Relaxed point defects in MgF2 (Pa-3)

Each is one defect in a periodic cell, named by the atoms that it adds and removes. Nearby atoms may have rearranged, and its site needn't be the most stable one. Unless it was free, the lattice is the bulk crystal's, which may come from another functional.

Sb in place of one F atom (F63Mg32Sb, charge -2), loosely relaxed in r2SCAN:
96
Lattice="9.8715 0 0 0 9.8715 0 0 0 9.8715" pbc="T T T"
Mg 7.241 2.467 0.017
Mg 7.412 7.498 0.015
Mg 0.179 0.177 0.176
F 4.561 1.764 0.447
F 3.255 4.397 0.505
F 4.258 6.715 0.684
F 8.891 1.759 0.766
F 8.056 4.163 0.793
F 9.051 6.631 0.771
F 3.335 8.998 0.847
F 8.257 9.143 0.795
F 5.652 4.108 1.626
F 5.83 9.023 1.568
F 1.798 6.621 1.674
F 6.639 6.621 1.689
F 6.624 1.673 1.797
F 0.451 4.557 1.762
F 0.768 8.887 1.756
Sb 1.993 2 2.006
Mg 2.444 4.808 2.347
Mg 4.81 2.346 2.442
Mg 4.959 7.428 2.418
Mg 9.533 2.674 2.466
Mg 7.269 4.947 2.476
Mg 0.018 7.239 2.468
Mg 7.418 9.861 2.48
Mg 2.466 9.527 2.676
F 4.157 5.792 3.083
F 4.401 0.506 3.253
F 9.002 0.845 3.332
F 8.026 3.365 3.312
F 8.233 8.2 3.26
F 8.899 5.792 3.412
F 3.316 8.022 3.366
F 3.617 3.616 3.615
F 1.628 5.65 4.107
F 5.785 8.139 4.126
F 5.793 3.083 4.155
F 6.499 5.652 4.159
F 0.796 8.055 4.161
F 6.719 0.684 4.256
F 0.509 3.254 4.398
F 1.766 0.448 4.56
Mg 2.349 2.442 4.81
Mg 4.775 4.773 4.773
Mg 2.478 7.267 4.948
Mg 7.425 7.308 4.907
Mg 9.817 9.782 4.918
Mg 7.43 2.419 4.957
Mg 9.823 4.97 5.022
Mg 5.025 9.821 4.969
F 4.11 1.627 5.649
F 4.161 6.496 5.651
F 8.203 8.994 5.738
F 9.026 1.569 5.826
F 8.141 4.127 5.782
F 3.085 4.156 5.791
F 9.093 6.621 5.804
F 3.416 8.895 5.793
F 5.654 4.159 6.495
F 6.624 1.689 6.636
F 1.675 1.796 6.622
F 1.691 6.636 6.621
F 6.613 6.611 6.612
F 0.773 9.049 6.631
F 5.808 9.09 6.618
F 0.685 4.257 6.716
Mg 2.47 0.016 7.239
Mg 4.95 2.475 7.267
Mg 4.908 7.424 7.307
Mg 7.5 0.015 7.41
Mg 9.863 2.48 7.415
Mg 7.309 4.906 7.424
Mg 2.42 4.957 7.428
Mg 0.017 7.41 7.497
F 3.369 3.313 8.021
F 4.167 0.791 8.052
F 4.129 5.783 8.139
F 8.203 3.26 8.231
F 8.995 5.738 8.2
F 3.262 8.231 8.201
F 8.202 8.2 8.2
F 9.146 0.794 8.254
F 1.762 0.768 8.889
F 5.795 3.413 8.895
F 6.634 0.771 9.049
F 0.848 3.334 8.998
F 1.57 5.828 9.024
F 5.74 8.2 8.994
F 6.622 5.805 9.091
F 0.797 8.256 9.142
Mg 2.676 2.47 9.528
Mg 9.783 4.918 9.814
Mg 4.971 5.022 9.821
Mg 4.919 9.815 9.782
Mg 2.48 7.416 9.862

Sb in place of one F atom (F63Mg32Sb), loosely relaxed in r2SCAN:
96
Lattice="9.8715 0 0 0 9.8715 0 0 0 9.8715" pbc="T T T"
Mg 4.909 9.806 0.032
F 9.017 1.582 0.664
F 4.564 1.734 0.68
F 3.312 4.235 0.667
F 9.061 6.574 0.748
F 4.225 6.605 0.796
F 8.121 9.039 0.783
F 8.259 4.004 0.928
F 3.311 8.949 0.865
F 0.661 9.015 1.581
F 5.756 4.114 1.656
F 0.679 4.563 1.732
F 6.658 6.632 1.696
F 1.783 6.773 1.688
F 5.749 9.057 1.705
F 6.773 1.689 1.781
Sb 1.803 1.8 1.813
Mg 9.412 2.718 2.409
Mg 2.474 5.008 2.352
Mg 9.859 7.336 2.411
Mg 5.01 2.352 2.475
Mg 7.342 4.987 2.475
Mg 5.004 7.354 2.481
Mg 7.399 9.831 2.513
Mg 2.406 9.412 2.716
F 3.133 3.132 3.131
F 4.171 5.597 3.205
F 4.236 0.667 3.312
F 8.951 0.866 3.309
F 8.986 5.776 3.313
F 8.258 8.204 3.285
F 7.979 3.402 3.413
F 3.412 7.981 3.401
F 0.929 8.26 4.003
F 1.656 5.756 4.113
F 6.604 0.797 4.224
F 5.597 3.206 4.171
F 0.667 3.312 4.236
F 6.567 5.729 4.165
F 5.799 8.188 4.176
F 1.734 0.679 4.565
Mg 9.805 0.033 4.909
Mg 4.913 4.913 4.912
Mg 9.851 4.97 4.948
Mg 7.436 7.38 4.935
Mg 2.351 2.475 5.009
Mg 7.355 2.481 5.004
Mg 2.475 7.341 4.986
Mg 4.948 9.851 4.97
F 3.207 4.171 5.597
F 9.058 1.706 5.748
F 4.166 6.567 5.727
F 9.132 6.67 5.702
F 8.162 9.08 5.726
F 4.114 1.656 5.756
F 8.187 4.177 5.799
F 3.315 8.986 5.775
F 0.796 4.226 6.606
F 5.728 4.166 6.567
F 6.646 6.646 6.645
F 1.697 6.66 6.631
F 0.748 9.061 6.574
F 6.631 1.697 6.658
F 5.704 9.132 6.669
F 1.689 1.783 6.774
Mg 4.987 2.475 7.341
Mg 2.411 9.859 7.335
Mg 9.83 2.514 7.398
Mg 7.381 4.937 7.435
Mg 2.48 5.005 7.353
Mg 4.936 7.436 7.379
Mg 9.86 7.399 7.397
Mg 7.399 9.862 7.398
F 3.403 3.415 7.979
F 9.04 0.785 8.123
F 9.079 5.728 8.163
F 4.176 5.8 8.186
F 8.204 8.205 8.203
F 3.286 8.258 8.203
F 4.004 0.928 8.258
F 8.203 3.287 8.257
F 1.583 0.661 9.016
F 0.866 3.31 8.951
F 5.777 3.314 8.986
F 0.784 8.122 9.038
F 6.574 0.748 9.06
F 1.706 5.748 9.057
F 6.668 5.703 9.131
F 5.727 8.162 9.079
Mg 2.718 2.408 9.408
Mg 0.031 4.909 9.804
Mg 2.512 7.398 9.829
Mg 9.767 9.767 9.767
Mg 7.338 2.411 9.857
Mg 4.97 4.947 9.85
Mg 7.4 7.397 9.86

Sb in place of one F atom (F63Mg32Sb, charge +2), loosely relaxed in r2SCAN:
96
Lattice="9.8715 0 0 0 9.8715 0 0 0 9.8715" pbc="T T T"
Mg 7.407 2.445 0.015
Mg 2.47 7.364 0.024
Mg 7.398 7.383 0.033
Mg 4.888 9.814 0.026
Mg 4.976 4.937 0.082
F 9.343 1.643 0.801
F 9.068 6.568 0.774
F 8.128 9.066 0.807
F 3.177 9.164 0.843
F 8.334 4.047 0.883
F 4.145 6.64 0.867
F 4.388 1.65 1.036
F 3.359 4.188 0.978
Sb 2.35 2.21 1.092
F 0.947 3.923 1.624
F 0.746 9.086 1.645
F 6.831 1.654 1.714
F 1.648 6.554 1.678
F 6.633 6.624 1.729
F 5.681 9.098 1.732
F 5.824 4.084 1.765
Mg 9.857 7.384 2.431
Mg 7.437 4.969 2.474
Mg 4.985 7.403 2.512
Mg 7.378 9.788 2.504
Mg 9.632 2.474 2.58
Mg 2.582 5.045 2.568
Mg 5.2 2.353 2.684
Mg 2.371 9.658 2.704
F 3.307 3.2 3.198
F 9.168 5.659 3.201
F 9.019 0.742 3.255
F 4.253 5.722 3.322
F 3.277 8.055 3.271
F 8.213 8.146 3.285
F 4.07 0.719 3.377
F 8.095 3.301 3.374
F 6.519 0.862 4.1
F 0.77 3.263 4.111
F 0.855 8.228 4.069
F 1.603 0.796 4.243
F 1.695 5.747 4.165
F 6.712 5.698 4.218
F 5.735 8.199 4.213
F 5.707 3.272 4.298
Mg 2.484 2.478 4.918
Mg 0.021 4.954 4.919
Mg 2.486 7.373 4.939
Mg 9.785 9.817 4.916
Mg 4.922 0.003 5.002
Mg 7.354 2.472 4.991
Mg 4.998 4.978 4.991
Mg 7.403 7.4 4.958
F 9.041 1.647 5.623
F 3.269 4.208 5.553
F 9.093 6.621 5.683
F 3.217 9.052 5.685
F 8.085 9.096 5.728
F 4.128 1.683 5.805
F 4.129 6.598 5.83
F 8.312 4.055 5.878
F 0.903 4.215 6.529
F 6.632 1.668 6.625
F 1.678 6.741 6.626
F 0.667 9.073 6.589
F 1.64 1.718 6.676
F 5.769 4.195 6.658
F 6.638 6.68 6.666
F 5.621 9.145 6.717
Mg 9.506 2.684 7.179
Mg 2.592 5.14 7.266
Mg 2.382 9.635 7.324
Mg 5.043 2.499 7.434
Mg 9.818 7.38 7.393
Mg 7.347 9.852 7.442
Mg 7.367 5.013 7.455
Mg 4.973 7.417 7.472
F 3.418 3.506 7.904
F 8.931 0.909 8.177
F 7.985 3.319 8.237
F 9.088 5.706 8.158
F 8.207 8.229 8.243
F 3.886 0.952 8.273
F 4.214 5.808 8.288
F 3.298 8.204 8.254
Mg 2.184 2.254 8.426
F 0.569 3.263 8.794
F 1.489 0.512 8.916
F 6.484 0.805 9.079
F 1.747 5.639 9.064
F 0.765 8.038 9.08
F 5.739 8.181 9.142
F 5.656 3.237 9.18
F 6.658 5.699 9.171
Mg 0.033 4.924 9.807
Mg 9.737 9.736 9.774

Sb in place of one F atom (F63Mg32Sb, charge +4), loosely relaxed in r2SCAN:
96
Lattice="9.8715 0 0 0 9.8715 0 0 0 9.8715" pbc="T T T"
Mg 5.012 4.857 0.031
Mg 7.395 7.392 0.015
Mg 4.863 9.813 0.085
F 3.126 3.409 0.288
F 9.035 6.532 0.725
F 9.75 1.72 0.848
F 8.211 9.051 0.854
F 8.413 3.898 0.999
F 3.898 6.2 1.001
F 3.284 8.902 0.958
F 4.447 1.541 1.093
F 1.257 4.325 1.436
F 7.121 1.676 1.694
F 5.812 4.003 1.669
F 6.555 6.624 1.671
F 1.567 6.814 1.652
F 0.772 9.223 1.698
Sb 2.014 2.467 1.778
F 5.716 9.107 1.768
Mg 8.888 2.399 2.379
Mg 9.771 7.46 2.392
Mg 7.374 5.047 2.479
Mg 2.677 5.494 2.51
Mg 5.023 7.434 2.553
Mg 7.359 9.69 2.566
Mg 5.293 2.22 2.669
Mg 2.377 9.463 2.784
F 3.234 3.471 2.941
F 9.148 5.686 3.137
F 8.94 0.706 3.285
F 0.66 3.02 3.308
F 8.175 8.097 3.315
F 3.95 0.707 3.374
F 4.379 5.745 3.362
F 3.302 7.906 3.37
F 7.919 3.461 3.534
F 6.423 0.959 4.024
F 0.903 8.347 4.038
F 1.651 5.781 4.127
F 6.728 5.763 4.231
F 5.739 8.261 4.237
F 1.63 0.957 4.267
F 5.574 3.279 4.258
Mg 9.796 0.029 4.936
Mg 9.801 5.047 4.869
Mg 4.868 0.007 5.023
Mg 5.048 5.014 5.01
Mg 2.408 7.398 5.042
Mg 7.379 7.452 5.02
Mg 7.267 2.597 5.127
Mg 2.391 2.534 5.305
F 3.297 4.261 5.428
F 9.047 1.73 5.637
F 9.083 6.702 5.656
F 3.173 9.073 5.745
F 8.091 9.163 5.731
F 4.107 1.676 5.8
F 8.319 4.162 5.899
F 4.053 6.58 5.922
F 0.946 3.828 6.072
F 5.843 4.127 6.603
F 1.571 6.616 6.608
F 0.683 9.076 6.591
F 6.649 1.636 6.673
F 6.608 6.657 6.683
F 5.627 9.147 6.74
F 1.667 1.613 6.932
Mg 2.734 5.212 7.221
Mg 9.645 2.576 7.265
Mg 5.039 2.456 7.355
Mg 7.41 5.013 7.449
Mg 9.795 7.415 7.39
Mg 2.353 9.655 7.442
Mg 4.987 7.44 7.497
Mg 7.375 9.839 7.471
F 3.396 3.464 7.656
F 9.162 5.685 8.085
F 3.289 8.176 8.248
F 8.162 8.189 8.228
F 9.002 0.879 8.264
F 3.95 0.975 8.321
F 8.112 3.324 8.266
F 4.296 5.772 8.314
Mg 2.433 2.278 8.688
F 0.779 3.297 8.802
F 1.793 5.691 9.005
F 0.782 8.141 9.046
F 6.518 0.743 9.124
F 5.629 3.209 9.059
F 1.694 0.613 9.231
F 6.732 5.621 9.199
F 5.673 8.116 9.227
Mg 0.064 4.96 9.737
Mg 7.269 2.46 9.759
Mg 2.453 7.363 9.849
Mg 9.838 9.783 9.839

Sb in place of one F atom (F63Mg32Sb, charge -1, atomic moments summing to 0.5 μB), loosely relaxed in r2SCAN:
96
Lattice="9.8715 0 0 0 9.8715 0 0 0 9.8715" pbc="T T T"
Mg 0.009 0.006 0.006
Mg 7.273 2.437 0.006
F 4.572 1.746 0.592
F 3.298 4.291 0.64
F 8.922 1.645 0.69
F 4.251 6.66 0.737
F 9.058 6.585 0.757
F 8.167 9.076 0.776
F 8.185 4.059 0.886
F 3.309 8.969 0.855
F 5.722 4.113 1.649
F 0.69 8.919 1.646
F 0.592 4.573 1.747
F 6.654 6.627 1.695
F 1.819 6.705 1.691
F 5.768 9.05 1.661
F 6.707 1.691 1.818
Sb 1.849 1.844 1.842
Mg 9.455 2.697 2.392
Mg 2.457 4.909 2.361
Mg 0.007 7.271 2.436
Mg 4.911 2.361 2.454
Mg 7.312 4.971 2.484
Mg 4.985 7.382 2.451
Mg 7.407 9.836 2.497
Mg 2.393 9.45 2.695
F 4.168 5.701 3.154
F 4.294 0.64 3.296
F 8.972 0.856 3.307
F 8.25 8.191 3.276
F 3.402 3.399 3.398
F 8.018 3.386 3.379
F 8.954 5.773 3.358
F 3.381 8.017 3.385
F 1.651 5.72 4.112
F 0.889 8.182 4.058
F 6.663 0.737 4.248
F 5.703 3.154 4.166
F 6.534 5.691 4.167
F 5.793 8.169 4.153
F 0.64 3.297 4.291
F 1.748 0.59 4.573
Mg 4.828 4.826 4.826
Mg 2.364 2.454 4.906
Mg 7.426 7.349 4.924
Mg 9.808 9.858 4.906
Mg 7.383 2.452 4.984
Mg 9.844 4.964 4.98
Mg 2.488 7.31 4.97
Mg 4.982 9.842 4.962
F 4.115 1.649 5.72
F 3.155 4.165 5.7
F 4.17 6.532 5.691
F 9.118 6.648 5.739
F 8.182 9.045 5.733
F 9.051 1.66 5.767
F 8.171 4.153 5.792
F 3.359 8.952 5.772
F 5.693 4.167 6.532
F 6.637 6.635 6.635
F 1.696 6.651 6.625
F 0.76 9.056 6.585
F 5.741 9.117 6.647
F 6.629 1.695 6.652
F 1.692 1.818 6.703
F 0.739 4.249 6.659
Mg 2.44 0.005 7.27
Mg 4.973 2.484 7.311
Mg 4.926 7.425 7.348
Mg 9.839 2.498 7.405
Mg 7.349 4.924 7.425
Mg 2.455 4.984 7.381
Mg 9.868 7.409 7.43
Mg 7.431 9.865 7.409
F 3.387 3.379 8.015
F 9.077 0.778 8.166
F 4.061 0.885 8.183
F 8.193 3.276 8.247
F 9.047 5.732 8.18
F 4.156 5.791 8.168
F 3.277 8.246 8.19
F 8.195 8.193 8.193
F 1.647 0.687 8.917
F 0.858 3.306 8.97
F 5.774 3.357 8.953
F 1.662 5.766 9.049
F 5.735 8.18 9.044
F 6.588 0.758 9.056
F 6.65 5.738 9.116
F 0.78 8.164 9.076
Mg 2.698 2.39 9.449
Mg 9.861 4.906 9.806
Mg 4.965 4.979 9.842
Mg 2.501 7.404 9.836
Mg 7.41 7.43 9.866
Mg 4.909 9.806 9.859

Sb in place of one F atom (F63Mg32Sb, charge +1, atomic moments summing to 0.6 μB), loosely relaxed in r2SCAN:
96
Lattice="9.8715 0 0 0 9.8715 0 0 0 9.8715" pbc="T T T"
Mg 7.386 7.393 0.031
Mg 4.957 4.925 0.068
Mg 4.867 9.832 0.062
F 9.339 1.646 0.799
F 8.251 4.055 0.837
F 9.055 6.574 0.788
F 4.232 6.66 0.815
F 3.237 9.01 0.838
F 8.117 9.086 0.788
F 3.35 4.292 0.891
F 4.384 1.666 1.05
Sb 2.208 1.931 1.221
F 0.7 9.056 1.641
F 6.827 1.683 1.72
F 0.719 4.252 1.734
F 1.707 6.639 1.677
F 6.662 6.647 1.745
F 5.715 9.104 1.738
F 5.807 4.114 1.772
Mg 0.001 7.363 2.426
Mg 2.514 4.974 2.477
Mg 7.43 4.977 2.464
Mg 4.985 7.39 2.492
Mg 7.41 9.831 2.496
Mg 9.684 2.583 2.557
Mg 5.158 2.404 2.655
Mg 2.348 9.591 2.73
F 3.353 3.207 3.239
F 9.05 0.817 3.255
F 4.205 5.704 3.294
F 9.084 5.745 3.276
F 3.319 8.046 3.296
F 8.253 8.21 3.299
F 4.102 0.707 3.385
F 8.117 3.338 3.369
F 0.894 8.225 4.048
F 6.571 0.835 4.123
F 1.684 5.726 4.132
F 0.771 3.258 4.173
F 6.669 5.699 4.211
F 5.758 8.187 4.2
F 1.637 0.751 4.337
F 5.727 3.251 4.295
Mg 2.488 2.469 4.919
Mg 0.019 4.965 4.921
Mg 2.512 7.323 4.923
Mg 7.418 7.39 4.941
Mg 9.778 9.814 4.898
Mg 7.382 2.464 4.979
Mg 4.969 4.955 4.958
Mg 4.95 9.862 4.984
F 3.26 4.192 5.601
F 9.052 1.639 5.652
F 9.1 6.631 5.706
F 3.251 9.018 5.662
F 8.093 9.089 5.739
F 4.13 1.663 5.808
F 4.159 6.588 5.799
F 8.297 4.07 5.856
F 6.627 1.671 6.621
F 0.867 4.244 6.551
F 5.753 4.198 6.649
F 1.693 6.713 6.603
F 0.682 9.053 6.559
F 1.665 1.781 6.721
F 6.653 6.683 6.665
F 5.631 9.141 6.702
Mg 9.56 2.672 7.197
Mg 2.565 5.1 7.299
Mg 2.407 9.66 7.262
Mg 5.033 2.497 7.432
Mg 9.844 7.367 7.405
Mg 7.339 9.852 7.444
Mg 7.365 5.003 7.451
Mg 4.972 7.415 7.454
F 3.408 3.478 7.962
F 8.904 0.907 8.192
F 8.005 3.307 8.21
F 9.074 5.708 8.179
F 3.286 8.196 8.197
F 8.222 8.234 8.245
F 3.892 0.936 8.274
F 4.2 5.804 8.254
Mg 2.206 2.213 8.558
F 1.435 0.449 8.796
F 0.592 3.268 8.817
F 1.725 5.652 9.047
F 6.469 0.808 9.083
F 0.761 8.006 9.093
F 5.743 8.212 9.116
F 5.682 3.243 9.161
F 6.636 5.721 9.155
Mg 0.035 4.918 9.844
Mg 9.745 9.715 9.765
Mg 7.412 2.435 9.867
Mg 2.512 7.336 9.865

Sb in place of one F atom (F63Mg32Sb, charge +3, atomic moments summing to 0.6 μB), loosely relaxed in r2SCAN:
96
Lattice="9.8715 0 0 0 9.8715 0 0 0 9.8715" pbc="T T T"
Mg 2.475 7.366 0.002
Mg 7.411 7.387 0.019
Mg 4.885 9.79 0.033
Mg 5.021 4.934 0.058
F 9.401 1.64 0.82
F 9.071 6.556 0.753
F 8.142 9.057 0.812
F 3.343 4.175 0.9
F 4.118 6.586 0.903
F 3.186 9.134 0.886
F 4.393 1.682 1.049
F 8.384 3.994 0.956
Sb 2.419 2.306 1.206
F 1.014 3.912 1.635
F 0.738 9.106 1.648
F 6.888 1.633 1.675
F 1.625 6.608 1.655
F 6.64 6.626 1.716
F 5.685 9.101 1.742
F 5.813 4.065 1.754
Mg 9.831 7.383 2.421
Mg 9.459 2.565 2.54
Mg 7.409 4.986 2.486
Mg 2.603 5.17 2.519
Mg 5.017 7.383 2.523
Mg 7.386 9.772 2.508
Mg 5.326 2.286 2.703
Mg 2.344 9.501 2.749
F 3.215 3.162 3.062
F 9.162 5.65 3.184
F 4.014 0.704 3.339
F 8.98 0.794 3.257
F 4.281 5.669 3.319
F 3.319 7.969 3.304
F 8.226 8.151 3.296
F 7.983 3.338 3.423
F 0.894 8.269 4.037
F 1.586 0.842 4.143
F 6.454 0.905 4.067
F 0.715 3.257 4.071
F 1.699 5.745 4.151
F 6.699 5.718 4.223
F 5.746 8.217 4.213
F 5.63 3.268 4.314
Mg 2.43 2.484 4.938
Mg 0.019 4.954 4.912
Mg 9.766 9.853 4.894
Mg 7.321 2.5 5.036
Mg 5.002 4.981 5.01
Mg 2.473 7.353 4.962
Mg 7.405 7.409 4.967
Mg 4.888 9.868 5.001
F 3.267 4.18 5.541
F 9.028 1.664 5.639
F 9.104 6.637 5.663
F 3.178 9.055 5.678
F 8.069 9.117 5.714
F 4.1 1.675 5.802
F 4.116 6.585 5.841
F 8.318 4.074 5.889
F 0.913 4.176 6.529
F 6.626 1.673 6.646
F 1.673 6.735 6.637
F 0.643 9.082 6.567
F 1.625 1.678 6.673
F 5.78 4.191 6.663
F 6.642 6.68 6.67
F 5.604 9.151 6.721
Mg 9.535 2.672 7.199
Mg 2.594 5.139 7.276
Mg 2.342 9.599 7.339
Mg 5.042 2.498 7.427
Mg 7.389 5.013 7.447
Mg 9.811 7.391 7.378
Mg 7.348 9.854 7.435
Mg 4.982 7.419 7.469
F 3.423 3.511 7.954
F 9.112 5.714 8.134
F 8.934 0.916 8.203
F 8.208 8.235 8.232
F 3.871 0.984 8.309
F 8.065 3.355 8.274
F 4.227 5.813 8.295
F 3.32 8.222 8.264
Mg 2.222 2.209 8.396
F 0.675 3.232 8.845
F 1.527 0.548 8.978
F 0.787 8.084 9.043
F 6.474 0.78 9.076
F 1.746 5.647 9.071
F 5.692 3.227 9.16
F 6.697 5.687 9.171
F 5.735 8.156 9.154
Mg 7.426 2.416 9.845
Mg 0.021 4.921 9.779
Mg 9.752 9.752 9.792
